Relaxed crystal structures

V3Fe4Cu (Cmmm), relaxed in r2SCAN:
{"group": "Cmmm", "cell": {"a": 3.01, "b": 3.947, "c": 16.229}, "sites": [["Cu", "2a", 0, 0, 0], ["Fe", "4l", 0, 0.5, 0.123], ["V", "4k", 0, 0, 0.2484], ["Fe", "4l", 0, 0.5, 0.3742], ["V", "2d", 0, 0, 0.5]]}

VFe3 (P4/mmm), relaxed in r2SCAN:
{"group": "P4/mmm", "cell": {"a": 2.915, "c": 5.696}, "sites": [["V", "1a", 0, 0, 0], ["Fe", "1b", 0, 0, 0.5], ["Fe", "2h", 0.5, 0.5, 0.253]]}

V2Fe4ZnSn (P4/mmm), relaxed in r2SCAN:
{"group": "P4/mmm", "cell": {"a": 4.374, "c": 5.689}, "sites": [["V", "1a", 0, 0, 0], ["V", "1c", 0.5, 0.5, 0], ["Zn", "1b", 0, 0, 0.5], ["Sn", "1d", 0.5, 0.5, 0.5], ["Fe", "4i", 0, 0.5, 0.2181]]}

V2Fe4ZnGe (P4/mmm), relaxed in r2SCAN:
{"group": "P4/mmm", "cell": {"a": 4.141, "c": 5.606}, "sites": [["V", "1a", 0, 0, 0], ["V", "1c", 0.5, 0.5, 0], ["Zn", "1b", 0, 0, 0.5], ["Ge", "1d", 0.5, 0.5, 0.5], ["Fe", "4i", 0, 0.5, 0.2454]]}

VFe3 (Immm), relaxed in r2SCAN:
{"group": "Immm", "cell": {"a": 2.959, "b": 4.011, "c": 8.11}, "sites": [["V", "2a", 0, 0, 0], ["Fe", "2c", 0.5, 0.5, 0], ["Fe", "4j", 0.5, 0, 0.2505]]}

VFe3 (P42/mnm), relaxed in r2SCAN:
{"group": "P4_2/mnm", "cell": {"a": 8.141, "c": 2.919}, "sites": [["V", "4f", 0.1278, 0.1278, 0], ["Fe", "4f", 0.3765, 0.3765, 0], ["Fe", "8i", 0.3742, 0.8784, 0]]}
